Relaxed structures: amorphous Ge50Bi40Ba10 oxide

A learned potential made each cell by melting and quenching, and DFT then relaxed it at 0 K.

A cell of the glass, with its volume free (Ba4Bi14Ge18O61), relaxed in r2SCAN+rVV10:
97
Lattice="11.4797 0 0 0 11.4797 0 0 0 11.4797" pbc="T T T"
Ge 5.852 8.939 0.01
O 2.956 5.531 0.145
O 3.555 1.273 0.206
O 8.938 6.346 0.199
O 5.739 7.224 0.225
Bi 10.227 8.369 0.231
Ge 2.066 7.008 0.42
O 0.312 6.908 0.638
Bi 2.736 3.444 0.687
O 3.208 8.342 0.749
O 8.433 11.085 1.15
O 10.564 2.1 1.275
Bi 7.072 5.732 1.33
Ba 2.635 10.776 1.281
O 5.364 9.642 1.55
Bi 10.973 4.173 2.017
Bi 6.678 0.142 2.261
O 8.711 4.419 2.268
O 3.615 4.063 2.461
O 2.122 6.875 2.478
Bi 4.313 7.801 2.539
O 11.157 8.824 2.465
O 6.304 3.613 2.637
O 7.424 7.525 2.85
O 1.109 2.991 3.055
Ge 0.606 7.503 3.145
Bi 10.793 10.939 3.103
O 8.197 1.573 3.156
Ge 7.909 3.269 3.38
Ge 4.761 3.318 3.503
O 11.122 6.129 3.597
O 3.57 9.465 3.637
O 1.367 10.877 3.597
O 4.849 1.613 3.823
O 7.365 10.294 4.041
O 10.249 3.65 4.059
Ge 7.405 8.533 4.277
Ge 0.238 2.73 4.543
Ge 2.118 9.669 4.621
O 1.246 8.128 4.72
Bi 9.258 5.823 4.774
O 11.083 1.137 4.906
O 4.648 4.463 4.882
O 10.044 10.212 4.934
O 7.714 3.842 5.043
O 5.793 8.22 5.085
Bi 8.824 0.51 5.302
O 8.546 7.881 5.447
Bi 4.892 0.18 5.668
O 1.014 3.226 6.041
Ba 2.118 5.658 6.088
O 2.436 10.324 6.19
O 10.584 5.707 6.445
O 6.777 0.841 6.47
O 4.023 1.911 6.485
Bi 5.891 4.012 6.499
Ge 5.67 7.663 6.753
O 6.279 6.045 7.04
O 3.992 7.649 7.288
Ba 9.834 9.095 7.403
O 9.412 0.44 7.461
Bi 0.37 1.565 7.51
O 1.107 7.804 7.553
O 4.645 10.693 7.701
O 3.96 4.212 7.821
O 6.685 8.728 7.814
O 10.252 3.062 7.9
Ge 10.476 4.788 7.934
Ge 3.658 2.482 8.103
Bi 2.625 9.351 8.12
Bi 7.862 1.636 8.244
O 0.553 10.589 8.549
O 0.514 5.305 8.732
O 9.051 5.482 8.736
Ge 5.909 10.068 8.697
O 2.103 2.146 8.754
O 5.03 1.822 9.095
Ge 0.663 7.051 9.09
O 7.185 11.222 9.15
O 10.663 7.796 9.624
Ba 4.752 5.832 9.728
O 11.33 1.266 10.122
O 2.079 7.412 10.055
O 4.914 9.463 10.051
O 9.591 10.409 10.106
Ge 11.288 10.942 10.08
Ge 8.79 5.087 10.427
O 8.613 1.417 10.482
O 10.067 3.877 10.745
O 7.144 4.646 10.741
Ge 5.013 1.813 10.884
O 7.434 9.374 10.907
Ge 8.053 11.12 10.875
Ge 10.107 2.139 11.095
O 4.696 3.535 11.233
O 6.288 0.727 11.464
O 0.423 10.102 11.477

A cell of the glass, with its volume free (Ba3Bi16Ge19O65), relaxed in r2SCAN+rVV10:
103
Lattice="11.7731 0 0 0 11.7731 0 0 0 11.7731" pbc="T T T"
O 1.4 4.439 0.132
O 2.995 6.724 0.174
O 0.074 1.366 0.369
O 11.673 10 0.411
O 7.557 3.501 0.527
Ge 2.979 5.036 0.764
Ge 7.708 11.601 0.778
O 9.323 0.598 1.122
Bi 5.365 2.16 1.071
O 3.736 0.788 1.214
O 7.786 9.965 1.348
Ge 4.137 10.834 1.291
O 4.825 5.307 1.463
O 2.487 10.162 1.452
Bi 11.436 5.027 1.759
O 6.673 0.685 1.949
O 6.233 7.748 1.983
O 9.317 5.469 2.26
O 2.52 4.593 2.516
Ge 5.518 6.33 2.687
Bi 0.171 1.211 2.8
O 11.132 3.122 2.811
O 1.685 7.446 2.778
O 4.883 10.405 2.819
O 4.74 2.678 3.087
Bi 6.754 9.42 3.13
Ba 8.409 2.233 3.238
Bi 1.009 9.345 3.378
Ge 3.139 3.256 3.504
O 2.066 1.873 3.613
O 6.803 5.438 3.571
O 10.873 8.439 3.622
Ge 8.57 5.545 3.797
O 4.516 6.72 4.066
O 10.489 0.962 4.55
O 11.428 5.635 4.494
Bi 2.4 6.598 4.587
O 8.911 6.978 4.821
Ge 10.707 7.216 4.832
O 8.861 4.191 4.881
Ba 4.427 0.394 5.003
O 6.849 1.467 5.114
O 3.224 3.995 5.111
O 2.113 8.711 5.149
O 5.429 9.908 5.642
Bi 10.977 3.81 5.665
O 0.175 10.572 5.768
Bi 6.053 6.109 5.999
Ge 10.728 0.055 6.054
O 5.809 4.04 6.078
Ge 6.627 2.554 6.416
O 11.325 7.716 6.399
O 2.383 1.858 6.671
Ge 2.571 3.627 6.723
O 4.008 6.338 6.81
O 9.329 11.159 6.835
O 1.069 4.469 6.893
O 11.442 1.273 7.153
Bi 1.217 9.308 7.194
Bi 9.523 8.835 7.313
Ge 5.615 9.491 7.284
O 5.359 1.706 7.394
O 8.025 2.774 7.5
O 10.088 4.599 7.465
O 6.744 8.137 7.464
O 7.362 5.707 7.827
Ge 1.276 1.128 7.88
O 1.993 11.313 7.99
Ge 8.466 4.377 8.095
O 4.098 8.808 8.101
O 3.55 3.862 8.177
Ge 3.89 7.027 8.404
O 5.969 10.8 8.412
O 11.194 9.439 8.593
Ge 4.697 2.628 8.751
O 9.532 7.265 8.915
Bi 8.089 11.707 9.019
O 2.268 6.807 9.1
O 8.382 9.58 9.219
O 1.082 2.219 9.258
Ba 11.766 4.992 9.396
Bi 7.471 7.438 9.384
O 6.013 3.4 9.571
O 5.082 6.522 9.55
Bi 3.95 10.942 9.662
O 3.934 1.447 9.81
O 8.555 4.621 9.858
O 10.042 11.321 10.316
O 9.524 2.128 10.493
Bi 10.384 8.99 10.557
O 2.246 9.113 10.593
Ge 1.889 7.392 10.769
O 2.038 11.654 10.818
O 0.179 7.212 10.905
O 7.155 0.239 10.97
Bi 5.831 4.969 10.991
Bi 2.053 2.063 11.165
Ge 8.955 3.616 11.281
Ge 10.334 0.853 11.429
O 3.93 3.977 11.391
O 4.866 10.36 11.576
Ge 1.517 10.281 11.741
O 10.456 4.348 11.763

A cell of the glass, with its volume free (Ba4Bi14Ge18O61), relaxed in r2SCAN+rVV10:
97
Lattice="11.5906 0 0 0 11.5906 0 0 0 11.5906" pbc="T T T"
O 2.599 2.883 0.178
O 1.937 0.18 0.307
Bi 6.719 1.447 0.398
Ge 5.868 5.012 0.498
O 3.736 8.004 0.527
O 9.826 6.953 0.925
Ge 3.019 1.343 1.031
O 8.811 10.375 0.957
O 11.466 2.042 1.146
Ge 3.247 6.443 1.165
O 4.665 0.986 1.312
Bi 11.01 5.207 1.327
O 7.404 5.226 1.391
O 1.381 6.501 1.422
Bi 5.45 9.604 1.43
O 4.493 5.179 1.587
O 7.218 2.439 2.366
O 3.708 10.282 2.43
O 5.766 7.822 2.576
O 2.399 1.705 2.68
Ge 0.661 2.113 2.676
Ge 7.846 4.007 2.663
O 9.541 4.333 2.922
O 6.627 10.717 2.899
O 3.163 6.871 2.986
Bi 8.713 11.247 2.961
O 0.689 3.823 3.152
O 11.149 6.428 3.191
Ge 1.285 7.018 3.223
O 1.225 8.796 3.248
Ba 8.476 7.32 3.254
Ge 2.749 9.559 3.676
O 11.386 1.018 3.78
Ba 4.886 0.676 4.03
O 9.31 9.608 4.037
O 7.069 4.781 4.063
Ge 5.021 7.506 4.154
Bi 3.196 4.575 4.371
O 4.767 3.117 4.744
O 2.383 10.973 4.675
Bi 11.211 4.708 4.819
O 1.434 6.169 4.831
O 3.861 8.724 4.779
O 4.65 6.01 5.01
O 6.494 7.887 5.109
O 7.222 2.194 5.269
Ge 6.291 3.756 5.279
Ge 11.381 1.259 5.541
O 9.661 0.977 5.946
O 0.556 2.767 5.85
O 9.175 6.583 6.181
O 9.299 3.771 6.266
Ge 1.854 10.495 6.311
O 1.269 8.886 6.441
Ba 10.146 9.186 6.365
Ge 8.518 2.209 6.467
O 2.864 4.584 6.531
O 0.386 11.499 6.517
O 6.46 4.567 6.792
Bi 2.701 6.893 6.878
Bi 6.719 6.986 6.996
Ge 9.396 5.244 7.288
O 3.198 11.107 7.257
O 5.085 1.991 7.461
Bi 2.983 2.537 7.558
O 11.159 5.154 7.569
O 7.68 9.1 7.634
O 4.686 7.251 7.86
O 7.878 1.941 8.042
Bi 6.203 0.201 8.239
O 8.442 5.227 8.714
O 1.587 6.7 8.76
Bi 6.232 3.442 8.909
Ge 0.437 5.439 9.077
Ge 3.086 10.965 9.097
O 3.897 3.693 9.187
O 2.474 1.024 9.347
Ge 8.062 9.176 9.33
O 2.15 9.604 9.512
O 4.776 10.572 9.478
O 1.256 3.919 9.562
O 9.562 8.291 9.665
O 8.214 10.878 9.766
O 6.041 1.448 9.87
Bi 4.713 7.888 9.996
O 10.968 5.889 10.387
O 6.889 8.374 10.359
Ge 2.794 4.064 10.493
O 5.807 6.011 10.668
Bi 8.774 6.502 10.663
Bi 0.508 1.304 10.767
O 10.95 11.03 10.756
O 2.928 5.689 11.077
Ba 0.518 8.593 11.054
Ge 9.275 11.38 11.166
O 8.943 1.478 11.341
O 6.036 3.406 11.413

A cell of the glass, with its volume free (Ba4Bi14Ge18O61), relaxed in r2SCAN+rVV10:
97
Lattice="11.6157 0 0 0 11.6157 0 0 0 11.6157" pbc="T T T"
O 10.146 2.749 0.012
O 7.606 3.369 0.05
O 3.839 5.35 0.157
O 9.312 0.19 0.29
Bi 11.331 7.626 0.424
Ge 10.746 1.129 0.679
Bi 2.179 11.532 0.672
O 6.986 6.057 0.771
Ge 8.93 3.039 1.339
Ba 3.619 8.027 1.303
Bi 8.488 10.121 1.297
Bi 5.455 1.597 1.421
O 6.193 10.795 1.427
O 0.344 0.297 1.732
O 3.234 1.493 1.76
Ge 4.034 4.782 1.802
O 1.285 6.921 1.843
O 10.93 9.049 2.021
Bi 0.828 3.141 2.105
O 9.159 4.64 2.071
O 5.329 3.701 2.164
Ge 7.971 5.934 2.223
O 2.725 10.23 2.248
O 10.26 2.082 2.324
O 7.682 2.157 2.3
O 8.999 7.351 2.325
O 2.626 4.283 2.733
O 4.49 6.142 2.873
O 0.095 4.592 3.396
Ge 10.253 8.152 3.366
O 5.67 1.252 3.609
O 1.138 1.86 3.842
O 7.274 5.734 3.8
Bi 1.447 6.163 3.773
Ge 7.364 1.619 3.974
Ge 2.56 10.179 3.997
Bi 11.21 0.272 4.183
O 3.454 8.607 4.164
Bi 3.296 1.888 4.316
O 6.482 8.672 4.281
O 9.29 9.296 4.29
O 11.142 7.088 4.386
Bi 5.434 5.023 4.498
O 0.891 10.115 4.489
O 8.297 0.368 4.637
O 3.435 11.447 4.803
O 7.355 3.079 5.102
Ba 9.806 4.735 5.078
Ge 4.929 8.358 5.124
Ge 7.975 8.604 5.291
O 5.005 6.723 5.76
O 8.533 7.104 5.967
O 0.021 0.8 6.212
O 2.66 2.25 6.345
Bi 6.275 11.179 6.339
O 4.858 9.443 6.472
O 0.057 3.708 6.65
O 7.751 9.706 6.629
Ge 0.948 2.228 6.74
Ge 7.37 3.066 6.919
O 5.776 3.852 7.284
O 8.646 4.094 7.448
O 7.442 1.413 7.451
Bi 10.863 9.422 7.526
Bi 8.211 6.487 8.225
O 0.833 8.185 8.29
O 1.114 1.835 8.52
O 5.844 11.14 8.475
Ba 4.777 7.969 8.643
O 9.734 8.018 8.777
O 10.019 1.472 8.93
O 9.062 10.521 8.872
O 0.26 10.65 8.928
Bi 3.99 0.42 8.977
Ge 5.096 3.967 8.951
O 3.668 5.029 8.964
Ge 11.565 0.721 9.225
Ba 10.887 4.006 9.236
O 7.205 8.04 9.348
O 3.045 9.917 9.272
Bi 8.081 0.719 9.496
Ge 1.725 8.856 9.643
O 4.953 2.418 9.667
O 6.274 5.094 9.722
Ge 8.542 9.093 9.818
O 8.914 5.59 10.228
O 2.69 7.319 10.181
Ge 2.685 5.552 10.385
O 1.161 4.894 10.693
O 7.422 10.316 10.831
O 0.348 0.966 10.936
O 4.659 0.061 10.982
Ge 7.477 4.996 11.026
O 5.063 8.789 11.1
O 1.035 9.129 11.264
O 9.37 8.824 11.373
Ge 5.716 10.314 11.406

A cell of the glass, with its volume free (Ba3Bi16Ge19O65), relaxed in r2SCAN+rVV10:
103
Lattice="11.7939 0 0 0 11.7939 0 0 0 11.7939" pbc="T T T"
Bi 1.83 10.553 0.029
O 6.682 10.224 0.211
O 5.119 0.905 0.536
O 6.305 7.451 0.521
Ge 2.64 2.256 0.64
O 1.053 3.127 0.721
O 3.627 9.735 0.697
O 4.09 6.254 0.873
Ge 7.405 8.739 0.944
O 1.094 8.245 1.037
O 2.272 0.641 1.195
Ge 6.174 11.538 1.269
O 10.605 1.535 1.53
Bi 10.798 8.748 1.653
O 7.65 0.593 1.752
O 3.541 3.233 1.788
Bi 2.541 5.229 1.924
Ge 5.471 6.558 1.93
O 0.772 10.612 2.009
Ge 0.011 2.706 2.1
Bi 9.282 4.838 2.158
O 6.933 5.605 2.359
O 8.046 8.938 2.541
O 10.244 6.825 2.613
O 5.373 10.956 2.75
O 11.244 4.17 2.79
O 5.24 8.04 2.936
Bi 3.64 9.58 2.852
Ge 1.304 0.146 3.042
Ge 8.126 1.274 3.305
O 1.033 1.892 3.257
O 4.56 5.514 3.339
Bi 4.496 1.429 3.357
O 8.597 2.947 3.351
O 2.935 11.687 3.704
O 9.324 0.107 3.911
O 11.189 8.668 3.907
O 1.966 6.14 4.191
O 6.636 1.272 4.291
O 8.936 5.445 4.262
Bi 6.678 4.828 4.362
Ge 10.007 7.08 4.383
O 0.326 11.497 4.465
Bi 7.023 8.857 4.553
Bi 4.055 6.837 4.992
Ge 0.021 9.885 5.005
O 6.311 6.729 5.227
O 8.884 8.099 5.207
O 4.312 9.694 5.206
O 4.305 1.987 5.39
Ge 0.989 5.67 5.547
O 11.159 6.425 5.603
Ge 9.23 11.316 5.577
O 1.478 9.092 5.655
O 0.728 3.993 5.874
O 7.643 10.707 5.899
Ba 9.922 3.8 6.201
O 4.168 5.036 6.159
Ge 2.934 10 6.188
O 10.541 10.278 6.175
Bi 6.05 1.036 6.437
O 9.308 1.093 6.448
Bi 2.269 2.265 6.584
O 2.261 11.557 6.678
O 7.012 2.922 6.817
O 1.838 6.348 7.031
Ge 3.261 5.353 7.652
O 3.35 9.656 7.918
O 0.454 1.896 7.976
O 2.7 3.775 8.144
O 8.5 5.274 8.099
Ge 8.874 1.05 8.164
O 3.711 1.136 8.16
Bi 6.566 4.562 8.157
Bi 0.243 8.021 8.281
Ge 2.879 11.335 8.483
O 7.333 0.469 8.594
O 9.462 2.628 8.698
O 4.177 6.236 8.788
O 10.157 11.712 8.797
O 11.312 6.141 8.943
Ge 0 0.607 9.011
O 1.165 11.105 9.111
O 10.192 8.642 9.284
Ba 0.707 3.902 9.889
O 7.015 3.523 10.025
Bi 9.465 6.454 9.987
O 1.42 8.108 10.095
Bi 8.896 10.086 10.111
O 3.674 11.242 10.125
Bi 4.863 1.299 10.168
Ge 8.705 3.16 10.243
Ba 4.237 8.04 10.491
O 11.661 1.317 10.663
O 3.094 2.371 10.769
O 9.786 4.346 10.906
O 8.798 1.621 11.138
Ge 0.82 7.13 11.471
O 1.724 5.663 11.573
O 8.753 8.529 11.639
O 10.168 10.945 11.643
Ge 10.284 0.893 11.726
O 10.883 6.949 11.687

A cell of the glass, with its volume free (Ba4Bi14Ge18O61), relaxed in r2SCAN+rVV10:
97
Lattice="11.5252 0 0 0 11.5252 0 0 0 11.5252" pbc="T T T"
Bi 5.007 8.791 0.34
O 3.38 2.147 0.447
O 11.247 0.188 0.882
O 8.253 0.448 0.891
Ge 9.677 10.962 0.911
O 5.189 4.448 0.952
Bi 7.555 2.635 1.12
O 0.661 3.24 1.052
O 6.872 7.957 1.195
O 10.552 5.17 1.317
Bi 10.828 7.44 1.261
O 1.151 8.688 1.275
O 4.905 10.663 1.339
O 3.192 6.696 1.5
Bi 3.124 4.034 1.753
Ba 2.503 11.454 1.916
O 6.138 1.63 2.292
O 9.574 9.837 2.296
Ge 11.075 3.762 2.423
Ge 2.062 7.655 2.379
O 9.732 2.571 2.523
Bi 6.549 11.128 2.637
Bi 6.651 6.615 2.939
O 0.662 6.673 2.919
O 7.4 4.037 3.093
O 3.298 2.433 3.323
O 0.892 3.56 3.644
O 8.551 7.589 3.64
O 5.474 8.4 3.601
O 2.638 8.801 3.598
O 4.478 5.183 3.661
Ge 9.215 9.199 3.901
Ge 8.753 3.331 3.961
O 10.119 4.513 3.967
O 1.667 0.581 4.283
O 8.152 1.615 4.4
Ge 1.902 2.347 4.415
O 5.414 0.018 4.482
Ge 4.072 8.541 4.612
O 10.562 0.191 4.676
Ba 5.54 2.631 4.66
O 10.737 8.863 4.703
Bi 10.887 6.549 4.762
O 8.184 10.304 4.842
Ge 8.952 0.336 5.295
Ge 4.579 5.611 5.327
O 6.399 6.15 5.393
Bi 0.647 10.684 5.536
O 8.173 3.762 5.736
O 3.914 7.183 5.737
O 3.824 9.751 5.843
O 1.149 6.409 5.918
O 2.022 2.752 6.125
Ge 4.888 11.161 6.123
Ge 7.631 5.3 6.305
O 3.945 1.117 6.441
O 4.449 4.431 6.549
O 9.049 6.37 6.498
O 8.939 0.665 7.018
O 0.551 0.769 6.978
Ge 2.307 1.257 7.266
O 5.983 10.682 7.354
Ge 0.902 6.489 7.637
Bi 10.34 2.134 7.748
O 6.971 5.224 7.936
O 11.066 7.617 7.93
O 2.546 11.071 7.945
Ba 5.357 8.18 8.032
Ge 9.432 7.039 8.116
O 0.59 4.877 8.293
Bi 2.855 4.26 8.376
O 2.385 6.993 8.417
O 8.244 8.19 8.596
O 2.217 2.218 8.77
O 8.531 2.918 9.017
Ge 8 4.527 9.212
O 9.404 5.653 9.255
Ba 7.493 0.128 9.35
O 10.457 0.975 9.474
Ge 3.168 10.896 9.561
O 4.474 0.568 9.744
O 4.635 3.592 9.818
O 3.82 9.307 9.828
O 4.696 6.446 10.222
O 6.52 9.287 10.401
Bi 2.439 7.13 10.626
O 2.183 4.92 10.653
O 7.118 4.97 10.667
Bi 0.598 1.304 10.781
Ge 4.625 1.997 10.765
Bi 0.001 4.61 10.806
Ge 5.332 4.938 10.814
O 1.93 11.135 10.784
O 0.157 6.758 10.948
Bi 8.179 8.113 10.891
O 6.338 1.909 10.969
O 9.458 9.821 11.095
